Relaxed surfaces of Na3SbSe3 (P213)

Miller indices refer to the conventional cell with roughly a = 8.9 Å. A slab's termination, or an adsorbate's site, needn't be the most stable one. Unless it was free, the lattice is the bulk crystal's, which may come from another functional.

A (100) slab (24 Na, 8 Sb and 24 Se atoms), relaxed in r2SCAN+rVV10:
56
Lattice="8.9232 0 0 0 8.9232 0 0 0 32.4811" pbc="T T F"
Se 5.341 4.208 7.292
Na 2.592 3.285 7.704
Na 6.163 1.575 8.086
Se 0.022 2.247 8.547
Na 7.952 5.119 8.854
Sb 0.365 8.688 9.128
Se 6.857 7.899 9.381
Se 2.319 5.532 9.537
Sb 4.751 4.669 9.714
Na 3.726 8.077 10.423
Se 4.387 2.203 10.475
Na 1.575 2.885 11.108
Na 7.261 1.645 11.225
Se 0.971 8.911 11.623
Se 7.866 4.458 11.896
Na 1.644 6.099 12.35
Na 7.328 7.337 12.35
Se 4.478 6.794 13.015
Na 5.155 3.729 13.203
Sb 4.124 0.334 13.709
Se 6.589 1.022 14.02
Se 2.122 3.434 13.991
Sb 8.584 4.139 14.349
Na 0.726 0.738 14.738
Se 0.023 6.608 15.005
Na 2.886 6.042 15.589
Na 6.135 7.265 15.659
Se 3.451 8.91 16.171
Se 5.472 4.448 16.31
Na 2.788 2.803 16.822
Na 6.038 1.581 16.892
Se 8.9 2.147 17.476
Na 8.198 5.199 17.743
Sb 0.339 8.601 18.132
Se 2.334 5.484 18.461
Se 6.801 7.896 18.49
Sb 4.8 4.796 18.772
Na 3.768 8.191 19.278
Se 4.445 2.333 19.466
Na 7.279 1.638 20.131
Na 1.596 2.876 20.131
Se 1.057 8.919 20.585
Se 7.952 4.449 20.858
Na 1.662 6.107 21.256
Na 7.348 7.346 21.373
Se 4.536 6.664 22.006
Na 5.197 3.615 22.058
Sb 4.172 0.208 22.767
Se 6.604 1.07 22.944
Se 2.066 3.438 23.1
Sb 8.558 4.226 23.353
Na 0.971 0.658 23.627
Se 8.902 6.709 23.934
Na 2.76 6.037 24.395
Na 6.332 7.746 24.777
Se 3.582 8.67 25.19

A (110) slab (24 Na, 8 Sb and 24 Se atoms), relaxed in r2SCAN+rVV10:
56
Lattice="8.9232 0 0 0 12.6194 0 0 0 27.2918" pbc="T T F"
Se 7.833 10.859 7.411
Na 5.184 9.766 8.143
Se 2.3 8.876 8.238
Se 6.63 2.586 8.326
Sb 0.166 3.188 8.332
Na 1.579 11.675 8.733
Sb 8.714 8.945 8.798
Na 6.255 5.383 9.139
Na 3.863 2.078 9.204
Na 7.334 12.601 9.691
Se 0.1 5.283 9.81
Na 2.715 6.503 9.791
Se 4.424 11.923 9.88
Se 1.058 1.569 10.148
Se 5.49 7.818 10.522
Se 8.887 10.214 11.111
Se 4.416 4.17 11.215
Na 2.823 9.554 11.151
Na 7.252 3.109 11.271
Na 1.583 3.997 12.009
Na 8.208 7.392 11.976
Sb 4.128 0.503 12.139
Na 6.131 10.296 12.071
Sb 4.767 6.359 12.54
Se 2.321 7.1 12.805
Se 6.591 0.731 12.859
Na 0.72 12.543 12.955
Se 3.448 11.117 13.585
Se 7.91 4.657 13.707
Na 5.182 3.231 14.337
Se 2.129 2.424 14.432
Se 6.782 8.674 14.486
Sb 0.305 9.415 14.752
Sb 8.589 2.652 15.153
Na 1.669 5.478 15.221
Na 3.746 8.383 15.316
Na 6.045 11.777 15.283
Na 2.79 0.046 16.021
Na 7.285 6.22 16.14
Se 8.878 11.604 16.077
Se 4.426 5.56 16.181
Se 1.028 7.956 16.769
Se 5.52 1.586 17.144
Se 8.886 3.852 17.412
Na 7.177 9.272 17.5
Se 4.562 10.491 17.482
Na 2.873 3.173 17.601
Na 8.325 1.077 18.087
Na 1.794 10.392 18.153
Sb 4.253 6.83 18.494
Na 6.041 4.1 18.559
Se 2.168 0.569 18.966
Sb 4.628 12.587 18.96
Na 0.722 6.009 19.149
Se 6.762 6.899 19.053
Se 3.371 4.915 19.881

A (210) slab (36 Na, 12 Sb and 36 Se atoms), relaxed in r2SCAN+rVV10 with the first 36 atoms held:
84
Lattice="8.9232 0 0 0 19.953 0 0 0 28.5987" pbc="T T F"
Se 4.473 7.934 11.933
Sb 0.325 12.117 11.868
Na 3.729 10.989 11.977
Na 7.344 8.687 12.181
Na 2.883 5.28 12.427
Na 8.191 2.978 12.631
Sb 4.787 1.85 12.74
Se 0.012 6.033 12.675
Na 6.041 14.09 13.01
Se 2.324 2.46 13.208
Se 1.016 10.065 13.271
Na 5.194 18.285 13.317
Se 2.138 17.514 13.385
Se 7.907 19.875 13.354
Na 6.122 5.753 13.557
Se 8.912 13.837 13.762
Na 2.801 14.71 14.067
Sb 8.598 17.522 14.154
Sb 4.137 8.417 14.445
Na 7.263 11.229 14.532
Se 4.45 12.102 14.837
Na 1.661 0.233 15.042
Se 3.446 6.064 15.245
Se 6.6 8.425 15.213
Na 0.732 7.654 15.282
Se 5.478 15.874 15.328
Se 6.785 3.526 15.391
Na 1.579 11.849 15.589
Sb 0.325 4.136 15.859
Se 4.473 19.905 15.923
Na 3.729 3.008 15.967
Na 7.344 0.706 16.172
Na 2.883 17.252 16.418
Na 8.191 14.949 16.622
Sb 4.787 13.822 16.731
Se 0.012 18.005 16.666
Se 6.662 19.468 7.585
Sb 0.231 0.022 7.803
Se 4.848 15.52 7.896
Na 3.851 18.299 7.906
Na 7.42 16.751 8.241
Se 1.116 17.865 9.019
Na 6.266 1.94 9.208
Se 7.872 7.772 9.4
Se 2.313 5.594 9.499
Na 5.742 13.329 9.518
Na 5.235 6.435 9.636
Se 0.116 1.624 9.801
Sb 8.738 5.504 10.096
Na 2.717 2.824 10.17
Sb 4.326 16.205 10.296
Na 7.274 19.132 10.58
Se 4.448 0.169 10.805
Na 1.582 8.064 11.014
Se 6.747 16.285 11.213
Se 5.536 3.865 11.283
Se 3.416 13.991 11.26
Na 0.881 15.726 11.359
Se 6.777 11.529 11.474
Na 1.628 19.698 11.492
Na 6.089 6.241 17.106
Se 2.315 14.41 17.125
Na 5.343 10.213 17.24
Se 1.075 2.121 17.315
Se 7.877 11.948 17.339
Se 2.286 9.653 17.385
Na 6.044 17.875 17.584
Se 8.91 5.817 17.793
Na 2.813 6.807 18.019
Sb 8.788 9.734 18.303
Na 7.179 3.162 18.428
Sb 4.276 0.482 18.502
Se 4.578 4.362 18.798
Na 0.773 19.504 18.963
Se 6.774 0.392 19.1
Na 1.28 12.609 19.081
Se 3.41 18.166 19.198
Na 1.804 4.046 19.39
Se 5.578 8.074 19.58
Na 2.959 9.188 20.358
Na 8.312 7.64 20.692
Se 0.386 10.419 20.702
Sb 4.693 5.964 20.796
Se 2.2 6.471 21.013

A (310) slab (48 Na, 16 Sb and 48 Se atoms), relaxed in r2SCAN+rVV10 with the first 58 atoms held:
112
Lattice="8.9232 0 0 0 28.2178 0 0 0 29.4382" pbc="T T F"
Se 5.478 2.025 11.916
Se 1.016 16.317 11.879
Na 1.661 6.333 12.242
Na 6.041 20.339 12.19
Sb 4.137 14.52 12.808
Se 8.912 19.981 12.899
Se 2.138 23.675 13.046
Sb 4.787 28.012 13.014
Na 8.191 0.926 13.066
Se 4.473 5.931 13.075
Se 6.785 9.544 13.054
Na 5.194 24.448 13.088
Na 2.883 3.234 13.189
Se 3.446 12.077 13.268
Na 7.263 17.291 13.292
Na 2.801 20.803 13.324
Se 7.907 26.017 13.349
Na 7.344 6.642 13.427
Se 0.012 3.945 13.542
Na 0.732 13.646 13.529
Se 2.324 0.332 13.563
Na 3.729 8.95 13.551
Sb 0.325 10.082 13.603
Se 6.6 14.419 13.57
Se 4.45 18.113 13.717
Sb 8.598 23.574 13.808
Na 6.122 3.543 14.374
Na 1.579 17.755 14.426
Se 1.016 7.852 14.701
Se 5.478 21.777 14.737
Na 6.041 11.873 15.012
Na 1.661 26.086 15.064
Sb 4.137 6.055 15.63
Se 8.912 11.516 15.721
Sb 4.787 19.547 15.836
Se 6.785 1.079 15.875
Se 2.138 15.21 15.868
Na 5.194 15.983 15.909
Na 8.191 20.679 15.888
Se 4.473 25.684 15.897
Na 2.883 22.986 16.011
Se 3.446 3.611 16.09
Na 7.263 8.826 16.114
Na 2.801 12.337 16.146
Se 7.907 17.552 16.17
Na 7.344 26.395 16.249
Na 3.729 0.485 16.372
Sb 0.325 1.616 16.424
Na 0.732 5.18 16.351
Se 6.6 5.954 16.392
Se 2.324 20.085 16.385
Se 0.012 23.697 16.363
Se 4.45 9.647 16.539
Sb 8.598 15.109 16.63
Na 1.579 9.29 17.248
Na 6.122 23.295 17.196
Se 1.016 27.604 17.523
Se 5.478 13.312 17.559
Se 4.805 22.526 7.357
Se 6.655 26.478 7.586
Na 3.837 25.288 7.834
Na 7.383 23.683 7.867
Sb 0.22 26.936 7.894
Na 5.641 20.092 8.605
Se 1.079 24.669 8.81
Na 6.257 0.429 9.561
Sb 4.29 22.824 9.839
Se 0.104 0.029 10.097
Se 2.343 4.026 10.349
Se 4.608 14.369 10.304
Se 6.725 18.043 10.277
Se 3.403 20.483 10.461
Na 7.272 25.693 10.503
Na 2.705 1.17 10.617
Na 5.288 4.825 10.587
Se 7.92 6.217 10.573
Na 7.291 15.285 10.74
Se 6.719 22.786 10.743
Na 3.776 17.235 10.833
Sb 0.274 18.536 10.786
Na 0.863 22.186 10.793
Se 4.443 26.647 10.843
Sb 8.77 3.863 10.913
Na 5.715 11.871 11.525
Na 1.621 26.132 11.5
Na 6.082 3.497 17.938
Na 1.253 17.758 17.914
Sb 4.309 25.766 18.526
Se 8.905 2.981 18.595
Na 5.324 7.442 18.645
Na 8.237 12.393 18.605
Se 2.258 6.843 18.695
Sb 4.735 11.093 18.652
Na 2.83 14.344 18.698
Na 7.166 0.241 18.821
Na 2.811 3.936 18.935
Se 3.459 23.412 18.865
Na 0.827 24.804 18.851
Se 7.865 9.146 18.977
Se 0.147 15.26 19.135
Se 6.804 25.603 19.089
Se 2.263 11.586 19.162
Se 4.566 1.382 19.341
Sb 8.751 6.805 19.6
Na 1.795 0.982 19.877
Se 5.54 4.959 20.629
Na 1.18 9.537 20.833
Sb 4.681 2.692 21.544
Na 8.298 4.341 21.604
Na 2.921 5.945 21.571
Se 2.193 3.151 21.852
Se 0.343 7.103 22.081

A (110) slab (24 Na, 8 Sb and 24 Se atoms), relaxed in r2SCAN+rVV10:
56
Lattice="8.9232 0 0 0 12.6194 0 0 0 28.5233" pbc="T T F"
Na 0.736 0.468 7.647
Se 8.323 5.14 7.897
Se 2.144 2.499 8.859
Sb 0.123 9.25 8.855
Se 6.552 8.903 9.001
Sb 8.539 3.052 9.235
Na 1.828 5.419 9.374
Na 6.25 11.665 9.871
Na 3.864 8.3 9.963
Se 0.215 11.597 9.976
Na 7.305 6.27 10.318
Na 2.813 0.217 10.517
Se 4.471 5.476 10.592
Se 1.021 7.945 10.874
Se 5.478 1.437 11.245
Se 8.844 3.929 11.682
Na 2.811 3.21 11.78
Na 7.201 9.314 11.922
Se 4.396 10.44 11.886
Na 8.222 1.122 12.54
Na 1.534 10.401 12.577
Na 6.098 3.95 12.681
Sb 4.095 6.72 12.805
Sb 4.75 0.003 13.24
Se 2.271 0.749 13.403
Na 0.65 6.25 13.613
Se 6.534 7.016 13.557
Se 7.873 11.034 14.207
Se 3.412 4.74 14.316
Na 5.112 9.525 14.91
Se 2.072 8.758 14.967
Se 6.733 2.406 15.12
Sb 0.288 3.152 15.283
Sb 8.556 9.055 15.719
Na 1.637 11.824 15.842
Na 5.995 5.373 15.946
Na 3.76 2.033 15.984
Se 8.858 5.335 16.637
Na 2.739 6.461 16.601
Na 7.273 12.564 16.744
Se 4.382 11.845 16.841
Se 1.016 1.717 17.278
Se 5.482 7.829 17.649
Se 0.01 10.299 17.931
Na 7.275 2.938 18.006
Na 2.844 9.504 18.206
Se 4.677 4.177 18.548
Na 8.326 7.474 18.561
Na 1.788 4.109 18.652
Na 6.29 10.355 19.149
Sb 4.077 0.103 19.288
Se 2.091 6.871 19.522
Se 6.606 0.655 19.665
Sb 4.584 6.524 19.668
Se 3.861 10.634 20.626
Na 5.198 2.687 20.876

A (210) slab (36 Na, 12 Sb and 36 Se atoms), relaxed in r2SCAN+rVV10 with the first 30 atoms held:
84
Lattice="8.9232 0 0 0 19.953 0 0 0 26.5011" pbc="T T F"
Sb 8.598 13.531 11.11
Sb 4.137 4.427 11.401
Na 7.263 7.239 11.488
Se 4.45 8.112 11.793
Na 1.661 16.195 11.998
Se 3.446 2.073 12.201
Na 0.732 3.663 12.238
Se 6.6 4.435 12.169
Se 5.478 11.884 12.284
Se 6.785 19.488 12.347
Na 1.579 7.858 12.544
Sb 0.325 0.145 12.815
Se 4.473 15.915 12.879
Na 3.729 18.971 12.923
Na 7.344 16.669 13.127
Na 2.883 13.261 13.374
Na 8.191 10.959 13.578
Se 0.012 14.015 13.622
Sb 4.787 9.831 13.687
Na 6.041 2.118 13.957
Se 2.324 10.441 14.154
Se 1.016 18.046 14.217
Se 2.138 5.542 14.332
Na 5.194 6.313 14.264
Se 7.907 7.903 14.3
Na 6.122 13.734 14.503
Se 8.912 1.865 14.709
Na 2.801 2.738 15.013
Sb 8.598 5.55 15.101
Sb 4.137 16.398 15.391
Sb 4.888 12.716 6.862
Se 4.155 15.231 7.584
Na 6.94 15.798 7.563
Se 7.149 12.795 8.017
Se 3.744 10.864 8.134
Se 5.952 18.753 8.055
Na 1.679 3.957 8.337
Na 0.958 11.655 8.379
Se 6.757 7.395 8.488
Sb 0.223 8.163 8.669
Na 1.611 15.788 8.749
Se 4.492 3.803 8.907
Na 3.966 6.936 9.104
Na 7.383 4.593 9.274
Na 2.686 1.157 9.589
Se 0.019 2.138 9.625
Sb 4.795 17.231 9.632
Na 8.362 19.225 9.636
Na 6.221 10.267 9.677
Se 1.199 6.204 10.013
Se 2.476 18.281 10.027
Na 5.186 13.945 10.209
Se 8.021 15.949 10.287
Na 6.217 1.726 10.413
Se 2.122 13.517 10.397
Se 0.095 9.844 10.63
Na 2.92 10.725 11.019
Na 7.382 19.204 15.482
Se 4.557 0.133 15.871
Na 1.756 8.251 16.088
Se 6.584 16.413 16.104
Se 3.56 13.981 16.214
Na 0.724 15.984 16.292
Se 5.661 3.773 16.488
Se 6.937 11.649 16.474
Na 1.759 19.663 16.824
Se 4.481 7.838 16.876
Na 7.148 8.82 16.912
Na 3.9 10.704 16.865
Sb 0.333 12.698 16.869
Na 2.921 5.383 17.227
Na 8.427 3.04 17.397
Se 0.03 6.173 17.595
Sb 4.684 1.813 17.832
Na 6.072 14.141 17.753
Se 2.295 2.582 18.013
Na 5.419 18.275 18.122
Na 6.14 6.019 18.164
Se 1.49 11.177 18.446
Se 8.206 19.066 18.367
Se 2.688 17.135 18.484
Na 2.478 14.131 18.938
Se 8.617 14.699 18.917
Sb 0.426 17.214 19.64

A (100) slab (36 Na, 12 Sb and 36 Se atoms), relaxed in r2SCAN+rVV10 with the first 34 atoms held:
84
Lattice="8.9232 0 0 0 8.9232 0 0 0 41.4043" pbc="T T F"
Na 2.883 6.041 15.589
Na 6.122 7.263 15.67
Se 3.446 8.912 16.148
Se 5.478 4.45 16.333
Na 2.801 2.801 16.811
Na 6.041 1.579 16.892
Se 8.912 2.138 17.455
Na 8.191 5.194 17.739
Sb 0.325 8.598 18.146
Se 2.324 5.478 18.46
Se 6.785 7.907 18.483
Sb 4.787 4.787 18.796
Na 3.729 8.191 19.204
Se 4.45 2.324 19.487
Na 7.263 1.661 20.132
Na 1.579 2.883 20.05
Se 1.016 0.012 20.609
Se 7.907 4.473 20.795
Na 1.661 6.122 21.272
Na 7.344 7.344 21.354
Se 4.473 6.785 21.917
Na 5.194 3.729 22.201
Sb 4.137 0.325 22.608
Se 6.6 1.016 22.945
Se 2.138 3.446 22.921
Sb 8.598 4.137 23.258
Na 0.732 0.732 23.665
Se 0.012 6.6 23.949
Na 2.883 6.041 24.512
Na 6.122 7.263 24.594
Se 3.446 8.912 25.071
Se 5.478 4.45 25.256
Na 2.801 2.801 25.734
Na 6.041 1.579 25.816
Se 5.345 4.211 7.29
Na 2.59 3.299 7.694
Na 6.165 1.578 8.088
Se 0.026 2.249 8.549
Na 7.952 5.121 8.853
Sb 0.37 8.689 9.129
Se 6.862 7.901 9.384
Se 2.328 5.536 9.538
Sb 4.758 4.67 9.715
Na 3.738 8.077 10.423
Se 4.396 2.203 10.476
Na 1.583 2.887 11.104
Na 7.27 1.651 11.228
Se 0.979 8.912 11.623
Se 7.872 4.462 11.897
Na 1.65 6.101 12.351
Na 7.335 7.341 12.357
Se 4.486 6.79 13.014
Na 5.165 3.732 13.212
Sb 4.131 0.334 13.692
Se 6.592 1.027 14.02
Se 2.128 3.44 13.986
Sb 8.589 4.142 14.349
Na 0.729 0.736 14.736
Se 0.02 6.612 15.007
Se 8.904 2.15 26.397
Na 8.194 5.197 26.668
Sb 0.334 8.604 27.055
Se 2.331 5.488 27.385
Se 6.796 7.901 27.418
Sb 4.792 4.795 27.713
Na 3.758 8.194 28.192
Se 4.437 2.328 28.39
Na 1.589 2.879 29.048
Na 7.273 1.639 29.054
Se 1.051 0 29.507
Se 7.945 4.451 29.782
Na 1.654 6.112 30.177
Na 7.34 7.349 30.301
Se 4.528 6.665 30.928
Na 5.186 3.615 30.982
Sb 4.165 0.208 31.689
Se 6.596 1.074 31.866
Se 2.061 3.44 32.021
Sb 8.554 4.227 32.275
Na 0.972 0.659 32.551
Se 8.897 6.711 32.856
Na 2.758 6.04 33.317
Na 6.334 7.76 33.71
Se 3.578 8.673 34.114

A (110) slab (36 Na, 12 Sb and 36 Se atoms), relaxed in r2SCAN+rVV10 with the first 36 atoms held:
84
Lattice="8.9232 0 0 0 12.6194 0 0 0 33.6015" pbc="T T F"
Se 6.6 0.71 12.795
Se 2.324 7.036 12.779
Na 0.732 0 13.104
Se 3.446 11.099 13.572
Se 7.907 4.675 13.72
Na 5.194 3.155 14.188
Se 2.138 2.445 14.497
Se 6.785 8.738 14.513
Sb 0.325 9.465 14.764
Sb 8.598 2.695 15.223
Na 1.661 5.503 15.223
Na 3.729 8.429 15.223
Na 6.041 11.697 15.223
Na 2.801 0 16.03
Se 8.912 11.695 16.017
Se 4.473 5.516 16.148
Na 7.344 6.31 16.145
Se 1.016 7.961 16.743
Se 5.478 1.504 16.858
Na 2.883 3.155 17.456
Se 0.012 3.948 17.454
Na 7.263 9.465 17.572
Se 4.45 10.389 17.585
Na 8.191 1.035 18.378
Na 6.122 3.961 18.378
Sb 4.137 6.769 18.378
Na 1.579 10.386 18.378
Sb 4.787 0 18.838
Se 2.324 0.727 19.088
Se 6.6 7.02 19.105
Na 0.732 6.31 19.414
Se 3.446 4.79 19.882
Se 7.907 10.985 20.029
Na 5.194 9.465 20.498
Se 6.785 2.428 20.823
Se 2.138 8.754 20.806
Se 7.829 10.847 7.418
Na 5.175 9.764 8.109
Se 2.3 8.857 8.226
Se 6.646 2.572 8.314
Sb 0.184 3.171 8.339
Sb 8.713 8.925 8.797
Na 1.57 11.654 8.759
Na 6.273 5.37 9.116
Na 3.871 2.065 9.186
Na 7.34 12.593 9.704
Se 0.108 5.267 9.818
Na 2.715 6.485 9.771
Se 4.412 11.907 9.87
Se 1.069 1.562 10.165
Se 5.495 7.804 10.507
Na 2.823 9.525 11.143
Se 8.903 10.197 11.104
Se 4.444 4.145 11.211
Na 7.29 3.11 11.262
Na 1.599 3.991 12.031
Na 8.214 7.398 12.015
Na 6.145 10.287 12.039
Sb 4.125 0.486 12.125
Sb 4.782 6.343 12.518
Sb 0.321 3.121 21.084
Sb 8.587 8.978 21.477
Na 3.753 2.067 21.586
Na 6.061 5.474 21.57
Na 1.684 11.796 21.563
Na 2.828 6.355 22.34
Se 8.905 5.319 22.391
Se 4.441 11.887 22.498
Na 7.284 12.558 22.459
Se 1.033 1.661 23.094
Se 5.53 7.903 23.437
Se 8.874 10.177 23.732
Na 7.177 2.98 23.83
Se 4.57 4.198 23.784
Na 2.878 9.491 23.898
Na 8.333 7.399 24.416
Na 1.811 4.095 24.485
Sb 4.251 0.539 24.804
Na 6.031 10.43 24.842
Sb 4.645 6.294 25.263
Se 2.185 6.893 25.287
Se 6.762 0.608 25.376
Na 0.713 12.32 25.492
Se 3.367 11.237 26.184
